Relaxed crystal structures

YCrB4 (Cmmm), relaxed in r2SCAN:
{"group": "Cmmm", "cell": {"a": 7.29, "b": 9.377, "c": 3.456}, "sites": [["Y", "4i", 0, 0.3027, 0], ["Cr", "4g", 0.1663, 0, 0], ["B", "4h", 0.1279, 0.5, 0.5], ["B", "8q", 0.2226, 0.1563, 0.5], ["B", "4j", 0, 0.091, 0.5]]}

YMoB4 (Cmmm), relaxed in r2SCAN:
{"group": "Cmmm", "cell": {"a": 7.397, "b": 9.487, "c": 3.623}, "sites": [["Y", "4i", 0, 0.2999, 0], ["Mo", "4g", 0.1671, 0, 0], ["B", "4h", 0.125, 0.5, 0.5], ["B", "8q", 0.2246, 0.158, 0.5], ["B", "4j", 0, 0.092, 0.5]]}

YRuRhB2 (Fdd2), relaxed in PBE:
{"group": "Fdd2", "cell": {"a": 6.365, "b": 9.046, "c": 10.016}, "sites": [["Y", "8a", 0, 0, 0], ["Ru", "8a", 0, 0, 0.3622], ["Rh", "8a", 0, 0, 0.633], ["B", "16b", -0.0032, 0.3152, -0.0045]]}

YRhB2 (Pnma), relaxed in r2SCAN:
{"group": "Pnma", "cell": {"a": 5.938, "b": 5.353, "c": 6.316}, "sites": [["Y", "4c", 0.0112, 0.25, 0.6608], ["Rh", "4c", 0.1914, 0.25, 0.1822], ["B", "8d", 0.3786, 0.0917, 0.4652]]}

Y2CoRhB4 (Pmn21), relaxed in r2SCAN:
{"group": "Pmn2_1", "cell": {"a": 5.287, "b": 5.852, "c": 6.202}, "sites": [["Y", "2a", 0, 0.7567, 0.658], ["Y", "2a", 0, 0.257, 0.841], ["Co", "2a", 0, 0.9346, 0.178], ["Rh", "2a", 0, 0.4382, 0.318], ["B", "4b", 0.1614, 0.1164, 0.4608], ["B", "4b", 0.1588, 0.6374, 0.0387]]}

YScRh2B4 (Pmn21), relaxed in PBE:
{"group": "Pmn2_1", "cell": {"a": 5.306, "b": 5.879, "c": 6.177}, "sites": [["Y", "2a", 0, 0.7649, 0.663], ["Sc", "2a", 0, 0.2676, 0.8325], ["Rh", "2a", 0, 0.9396, 0.1812], ["Rh", "2a", 0, 0.4411, 0.3232], ["B", "4b", 0.1597, 0.1288, 0.4731], ["B", "4b", 0.1606, 0.6188, 0.0376]]}

Y2CoRhB4 (Pmc21), relaxed in r2SCAN:
{"group": "Pmc2_1", "cell": {"a": 5.282, "b": 6.204, "c": 5.849}, "sites": [["Y", "2a", 0, 0.4076, 0.007], ["Y", "2b", 0.5, 0.0915, 0.9943], ["Co", "2a", 0, 0.9266, 0.1856], ["Rh", "2b", 0.5, 0.5684, 0.8141], ["B", "4c", 0.1573, 0.1997, 0.3797], ["B", "4c", 0.3362, 0.278, 0.6276]]}

Y2RuRhB4 (P21/m), relaxed in PBE:
{"group": "P2_1/m", "cell": {"a": 5.924, "b": 5.343, "c": 6.355, "beta": 90.27}, "sites": [["Y", "2e", 0.0114, 0.25, 0.6617], ["Y", "2e", 0.5123, 0.25, 0.8349], ["Ru", "2e", 0.1842, 0.25, 0.1801], ["Rh", "2e", 0.6879, 0.25, 0.3142], ["B", "4f", 0.3737, 0.0886, 0.4612], ["B", "4f", 0.8737, 0.0877, 0.0328]]}

Y2CoRhB4 (P21/m), relaxed in r2SCAN:
{"group": "P2_1/m", "cell": {"a": 5.854, "b": 5.281, "c": 6.208, "beta": 91.48}, "sites": [["Y", "2e", 0.0076, 0.25, 0.6595], ["Y", "2e", 0.5071, 0.25, 0.8412], ["Co", "2e", 0.1789, 0.25, 0.1772], ["Rh", "2e", 0.692, 0.25, 0.3171], ["B", "4f", 0.3722, 0.0909, 0.4556], ["B", "4f", 0.8792, 0.0886, 0.0335]]}

Y2MoRuB4 (Pmn21), relaxed in PBE:
{"group": "Pmn2_1", "cell": {"a": 5.319, "b": 5.974, "c": 6.473}, "sites": [["Y", "2a", 0, 0.7685, 0.665], ["Y", "2a", 0, 0.2627, 0.8399], ["Ru", "2a", 0, 0.9372, 0.1886], ["Mo", "2a", 0, 0.4271, 0.3165], ["B", "4b", 0.1697, 0.1193, 0.4676], ["B", "4b", 0.169, 0.6244, 0.0348]]}

Y2WRuB4 (Pmn21), relaxed in PBE:
{"group": "Pmn2_1", "cell": {"a": 5.323, "b": 5.958, "c": 6.487}, "sites": [["Y", "2a", 0, 0.7691, 0.665], ["Y", "2a", 0, 0.2624, 0.8388], ["Ru", "2a", 0, 0.9379, 0.1883], ["W", "2a", 0, 0.4271, 0.3149], ["B", "4b", 0.1696, 0.1192, 0.4686], ["B", "4b", 0.1703, 0.6215, 0.0339]]}

Y2WRuB4 (Pmn21), relaxed in r2SCAN:
{"group": "Pmn2_1", "cell": {"a": 5.307, "b": 5.947, "c": 6.482}, "sites": [["Y", "2a", 0, 0.7691, 0.665], ["Y", "2a", 0, 0.2614, 0.8393], ["Ru", "2a", 0, 0.9383, 0.189], ["W", "2a", 0, 0.4266, 0.3156], ["B", "4b", 0.1704, 0.1195, 0.4682], ["B", "4b", 0.1707, 0.6201, 0.0345]]}

Y2WRuB4 (P21/m), relaxed in r2SCAN:
{"group": "P2_1/m", "cell": {"a": 5.951, "b": 5.306, "c": 6.492, "beta": 90.46}, "sites": [["Y", "2e", 0.0154, 0.25, 0.6634], ["Y", "2e", 0.5176, 0.25, 0.8379], ["Ru", "2e", 0.1844, 0.25, 0.1837], ["W", "2e", 0.6769, 0.25, 0.3091], ["B", "4f", 0.3682, 0.0778, 0.4683], ["B", "4f", 0.8723, 0.0793, 0.0381]]}
